Relaxed structures: amorphous Fe67B25P8

A learned potential made each cell by melting and quenching, and DFT then relaxed it at 0 K.

A cell of the glass, with its volume free (B24Fe65P8), relaxed in r2SCAN:
97
Lattice="9.9674 0 0 0 9.9674 0 0 0 9.9674" pbc="T T T"
Fe 5.856 9.435 0.047
Fe 8.939 0.019 0.124
Fe 6.324 3.666 0.232
Fe 0.008 7.586 0.264
B 0.568 1.492 0.485
Fe 1.166 3.599 0.683
Fe 8.916 5.237 0.697
Fe 2.927 1.498 0.913
Fe 5.996 5.828 0.935
Fe 1.393 9.538 0.967
Fe 7.67 8.049 1.096
Fe 8.855 2.732 1.215
B 0.788 5.667 1.457
Fe 5.238 1.21 1.575
P 3.965 6.026 1.744
B 6.882 2.415 1.885
Fe 2.125 7.294 1.852
B 9.418 8.894 1.929
B 2.804 3.233 1.969
Fe 7.616 0.503 2.215
P 7.663 6.283 2.332
Fe 9.951 0.877 2.415
Fe 4.662 4.006 2.401
Fe 3.769 9.117 2.52
P 5.984 8.993 2.591
Fe 7.088 4.26 2.688
Fe 9.729 6.977 2.671
Fe 2.134 4.981 2.82
P 2.03 0.516 2.926
Fe 9.583 4.609 3.176
Fe 3.59 1.932 3.445
Fe 5.447 6.609 3.383
Fe 8.571 2.275 3.638
Fe 1.364 2.851 3.551
Fe 7.915 8.411 3.678
B 5.035 0.497 3.787
Fe 5.944 2.455 3.85
Fe 0.661 8.869 3.955
B 8.938 0.329 4.24
P 3.351 7.481 4.205
B 5.659 4.635 4.26
Fe 7.523 6.07 4.505
Fe 1.43 6.483 4.596
Fe 6.99 0.382 4.81
Fe 3.441 4.179 4.85
Fe 3.068 9.844 4.839
B 1.176 4.503 4.904
Fe 0.799 1.096 5.014
B 9.764 3.336 4.982
Fe 7.657 3.783 5.109
P 9.361 7.257 5.106
Fe 5.234 8.752 5.144
B 2.796 2.167 5.419
Fe 4.759 1.408 5.749
Fe 4.872 6.247 5.737
B 6.71 2.098 5.924
Fe 9.15 9.291 6.107
Fe 8.756 1.82 6.235
Fe 5.438 3.701 6.203
Fe 9.41 5.147 6.195
Fe 7.173 7.792 6.232
B 1.263 9.373 6.231
Fe 2.926 8.106 6.458
Fe 1.191 3.046 6.562
P 6.954 5.361 6.595
Fe 2.136 5.416 6.732
B 4.358 9.765 6.946
Fe 2.586 0.808 6.961
B 0.477 0.921 7.14
Fe 0.558 7.292 7.132
Fe 6.717 0.268 7.248
Fe 3.49 3.224 7.348
B 3.83 6.602 7.568
Fe 7.222 3.17 7.702
Fe 5.269 8.186 7.733
B 8.893 0.206 7.935
Fe 5.307 5.329 8.245
B 2.405 7.4 8.267
B 5.267 3.317 8.413
Fe 9.92 4.295 8.411
Fe 8.328 8.143 8.379
Fe 0.931 9.282 8.401
B 3.258 5.219 8.505
B 1.994 4.03 8.58
B 9.518 6.311 8.645
Fe 4.685 1.385 8.652
Fe 9.433 1.992 8.744
Fe 7.695 5.552 8.652
Fe 1.864 1.951 8.83
Fe 3.349 9.442 9.068
B 8.226 3.582 9.418
P 6.389 7.257 9.354
Fe 1.511 5.873 9.479
Fe 7.141 1.528 9.695
Fe 3.911 6.96 9.697
B 2.05 7.961 9.846
Fe 3.768 3.705 9.951

A cell of the glass, with its volume free (B26Fe69P8), relaxed in r2SCAN:
103
Lattice="10.1261 0 0 0 10.1261 0 0 0 10.1261" pbc="T T T"
Fe 0.028 3.531 0.085
Fe 6.829 7.187 0.083
B 2.949 1.99 0.444
Fe 8.51 9.037 0.439
Fe 4.482 8.316 0.514
B 1.169 1.855 0.578
B 1.018 5.447 0.576
Fe 3.126 6.029 0.608
Fe 4.633 0.881 0.984
P 5.338 5.304 1.149
Fe 0.774 7.499 1.137
Fe 0.306 0.034 1.241
P 6.444 9.751 1.328
P 8.419 3.197 1.448
Fe 2.037 3.706 1.385
B 2.325 9.143 1.351
Fe 7.413 5.197 1.715
P 8.607 7.035 1.735
Fe 5.946 3.026 1.847
B 3.763 2.519 1.9
B 2.923 7.743 2.111
Fe 9.931 4.909 2.24
Fe 8.273 0.904 2.314
Fe 2.247 1.043 2.355
Fe 0.126 2.419 2.64
Fe 4.634 6.783 2.668
Fe 4.02 4.302 2.809
Fe 6.735 8.077 2.77
Fe 2.028 6.027 2.942
Fe 4.227 9.394 2.879
Fe 9.212 8.72 3.016
B 0.123 6.905 3.052
B 10.103 0.471 3.318
Fe 6.082 0.856 3.311
Fe 1.474 9.011 3.252
Fe 7.956 3.361 3.577
Fe 3.87 1.831 3.924
Fe 1.837 3.718 3.891
Fe 6.126 5.233 3.948
Fe 8.422 6.151 3.915
B 7.684 9.765 3.863
B 0.311 5.529 4.205
P 5.903 2.854 4.324
B 2.867 0.032 4.408
Fe 3.104 7.856 4.405
B 6.253 9.371 4.61
Fe 1.189 1.37 4.744
P 3.865 5.778 4.668
B 10.082 9.569 4.753
Fe 8.582 1.246 4.991
Fe 0.443 7.523 4.962
Fe 5.6 7.483 5.003
Fe 9.806 3.698 5.094
Fe 8.096 8.263 5.242
Fe 4.235 3.775 5.524
B 7.261 6.143 5.615
Fe 4.464 9.493 5.627
Fe 1.724 5.568 5.744
Fe 7.2 3.949 5.858
Fe 1.739 9.192 5.951
Fe 9.314 5.837 6.159
Fe 1.971 3.309 6.339
Fe 3.107 1.18 6.362
Fe 5.505 1.706 6.373
Fe 5.42 5.687 6.568
Fe 3.334 7.02 6.732
B 6.803 7.409 6.736
Fe 6.862 9.642 6.754
Fe 9.538 9.809 6.772
Fe 10.125 2.138 6.871
B 0.933 7.272 6.958
B 8.726 3.827 7.14
B 3.761 2.941 7.353
Fe 7.775 1.8 7.549
B 4.895 10.08 7.558
P 1.494 0.472 7.718
Fe 7.565 5.744 7.842
Fe 5.622 3.677 7.865
Fe 0.316 4.665 7.995
Fe 3.235 4.896 7.974
B 9.725 6.758 8.019
Fe 3.026 8.938 8.043
Fe 5.369 8.004 8.09
Fe 8.075 8.036 8.239
B 9.248 2.926 8.556
B 8.394 10.027 8.558
Fe 4.225 1.552 8.688
Fe 2 2.617 8.736
Fe 1.588 6.566 8.784
B 3.594 7.095 8.938
Fe 0.313 8.673 8.928
Fe 10.074 1.066 9.128
Fe 5.233 5.814 9.072
B 4.398 9.772 9.239
Fe 6.415 10.044 9.216
Fe 7.707 4.057 9.513
B 1.933 4.542 9.547
P 6.059 2.294 9.581
Fe 2.367 0.176 9.884
Fe 9.246 6.146 9.902
B 2.369 8.103 9.96
Fe 8.094 1.478 10.097
Fe 4.13 3.675 10.116

A cell of the glass, with its volume free (B24Fe65P8), relaxed in r2SCAN:
97
Lattice="9.9387 0 0 0 9.9387 0 0 0 9.9387" pbc="T T T"
Fe 0.052 5.696 0.098
Fe 6.686 1.553 0.302
Fe 8.793 3.298 0.443
Fe 1.485 3.746 0.529
Fe 8.893 7.979 0.635
B 0.444 1.853 0.654
Fe 3.797 4.658 0.728
Fe 7.651 5.509 0.707
B 4.893 8.353 0.714
B 1.02 7.469 0.771
Fe 6.049 3.699 1.322
Fe 4.338 0.243 1.51
Fe 8.773 0.763 1.644
Fe 3.06 7.976 1.638
Fe 6.61 9.225 1.579
Fe 5.14 6.477 1.67
Fe 2.125 1.286 1.828
B 9.905 4.645 1.89
Fe 1.867 5.802 2.025
P 4.152 2.598 2.051
B 7.735 2.562 2.07
Fe 0.869 9.032 2.187
Fe 0.051 2.662 2.55
Fe 9.593 6.675 2.495
B 8.657 8.786 2.568
Fe 6.198 1.383 2.719
B 6.206 5.168 2.69
Fe 8.033 4.425 2.915
Fe 7.165 7.239 2.854
B 2.918 9.505 2.997
Fe 4.16 4.623 3.102
B 9.429 0.227 3.474
Fe 2.211 3.183 3.682
Fe 5.076 9.075 3.719
Fe 3.786 1.389 3.923
Fe 6.025 3.367 4.038
Fe 4.075 6.919 4.025
Fe 1.768 7.7 3.988
Fe 1.483 0.521 4.141
Fe 7.453 9.673 4.104
Fe 8.266 2.265 4.185
Fe 0.126 4.66 4.174
P 2.313 5.423 4.182
P 8.393 6.253 4.447
Fe 9.434 8.299 4.505
B 0.514 2.501 4.637
Fe 6.061 5.67 4.652
P 5.809 1.235 4.938
Fe 9.488 0.691 5.527
Fe 6.839 7.71 5.536
B 3.084 8.012 5.529
B 1.363 3.912 5.665
Fe 3.53 4.186 5.708
B 4.792 8.284 5.717
Fe 7.903 4.54 5.762
Fe 3.691 0.111 5.94
Fe 1.722 6.387 6.148
Fe 2.001 1.956 6.233
B 8.396 9.038 6.219
Fe 1.237 9.03 6.284
B 0.094 4.943 6.434
Fe 9.568 2.874 6.462
P 5.698 4.224 6.496
Fe 4.589 6.341 6.463
Fe 7.103 2.345 6.594
Fe 9.064 6.883 6.555
Fe 6.289 0 6.661
Fe 4.478 2.154 7.083
B 0.641 0.783 7.359
Fe 3.143 8.052 7.528
B 3.057 5.875 7.603
P 5.651 7.967 7.583
Fe 8.581 0.662 7.735
Fe 1.679 4.314 7.71
B 0.364 5.922 7.932
Fe 6.714 5.872 7.886
Fe 7.798 8.307 7.983
Fe 8.771 4.57 8.137
Fe 2.548 0.505 8.201
B 6.041 1.43 8.274
B 8.374 2.612 8.339
B 2.688 2.661 8.385
Fe 4.187 4.382 8.353
Fe 0.541 7.882 8.459
Fe 0.499 2.361 8.576
Fe 6.488 3.535 8.734
B 8.626 6.617 8.754
Fe 4.986 9.685 8.929
Fe 4.412 6.869 9.163
Fe 2.209 6.193 9.42
Fe 0.448 0.05 9.598
P 2.492 8.628 9.568
Fe 4.249 2.104 9.711
P 7.937 9.741 9.664
B 2.038 1.746 9.794
B 5.663 5.302 9.771
Fe 6.614 7.468 9.851

A cell of the glass, with its volume free (B26Fe69P8), relaxed in r2SCAN:
103
Lattice="10.146 0 0 0 10.146 0 0 0 10.146" pbc="T T T"
Fe 3.996 0.868 0.023
Fe 6.531 9.958 0.028
Fe 0.025 8.98 0.139
Fe 3.89 7.178 0.233
B 5.767 8.043 0.449
B 6.187 3.956 0.633
Fe 8.628 1.265 0.692
Fe 4.356 3.319 0.731
Fe 2.687 9.105 0.766
Fe 6.375 5.97 0.916
B 8.474 6.01 0.899
Fe 1.352 0.945 1.015
B 8.304 9.363 1.089
Fe 8.131 3.751 1.189
Fe 6.221 1.865 1.431
Fe 0.096 5.102 1.416
Fe 1.566 6.969 1.481
Fe 1.967 3.588 1.923
Fe 3.916 5.545 1.919
Fe 9.364 7.613 1.908
Fe 4.885 9.609 1.932
B 5.064 7.422 1.96
P 3.757 1.639 2.134
Fe 6.993 8.082 2.073
P 10.011 2.372 2.159
Fe 9.773 10.04 2.524
Fe 6.062 4.015 2.687
Fe 7.23 0.163 2.894
Fe 8.062 5.586 2.897
P 1.799 9.457 2.862
Fe 3.366 7.745 3.152
B 10.014 6.112 3.258
Fe 1.944 1.661 3.548
B 6.789 2.085 3.532
Fe 3.808 3.714 3.481
Fe 5.75 6.405 3.594
Fe 1.826 5.699 3.692
Fe 10.061 4.002 3.755
Fe 4.851 1.133 4.091
B 3.887 5.863 4.075
Fe 8.022 7.706 4.105
Fe 0.642 7.833 4.053
Fe 8.94 1.786 4.256
B 1.911 3.686 4.325
Fe 5.484 8.717 4.288
B 5.551 2.985 4.485
P 8.998 9.706 4.502
Fe 7.567 3.698 4.567
B 7.212 5.688 4.862
Fe 1.085 9.971 5.069
B 3.054 4.968 5.23
Fe 9.292 5.909 5.278
B 2.68 1.057 5.372
Fe 5.287 4.771 5.389
Fe 0.852 2.286 5.65
B 9.281 3.705 5.73
Fe 3.412 9.284 5.732
B 5.246 0.127 5.838
Fe 7.229 0.176 5.757
Fe 3.335 2.94 5.767
Fe 4.219 6.992 5.998
Fe 1.121 4.619 6.052
Fe 9.358 8.312 6.12
Fe 6.798 7.142 6.193
B 8.106 2.323 6.257
Fe 1.637 7.088 6.319
B 4.07 1.196 6.447
Fe 5.945 2.293 6.362
B 5.514 8.737 6.554
Fe 9.449 0.59 6.708
Fe 7.436 4.617 6.775
B 9.521 5.003 7.145
Fe 3.378 4.771 7.247
B 5.325 4.04 7.316
Fe 2.214 0.846 7.431
P 0.871 9.101 7.477
Fe 9.48 3.066 7.667
Fe 7.545 8.948 7.763
Fe 1.689 3.088 7.918
Fe 9.284 6.97 7.943
Fe 5.169 0.189 7.953
Fe 3.265 8.873 8.229
Fe 7.596 1.279 8.284
Fe 4.195 2.585 8.255
P 6.996 6.199 8.314
P 3.326 6.627 8.257
Fe 0.915 5.294 8.498
Fe 5.539 7.797 8.488
Fe 0.08 1.021 8.938
Fe 6.64 3.404 8.886
Fe 8.689 4.983 9.242
Fe 4.987 5.176 9.191
Fe 1.47 7.542 9.152
B 1.697 9.816 9.282
B 5.747 1.626 9.392
B 8.599 2.799 9.435
B 8.47 9.827 9.456
B 4.61 9.128 9.816
P 2.46 2.491 9.862
Fe 7.922 7.711 9.875
Fe 2.664 4.876 9.959
Fe 0.336 3.214 10.118
B 9.907 6.71 10.096
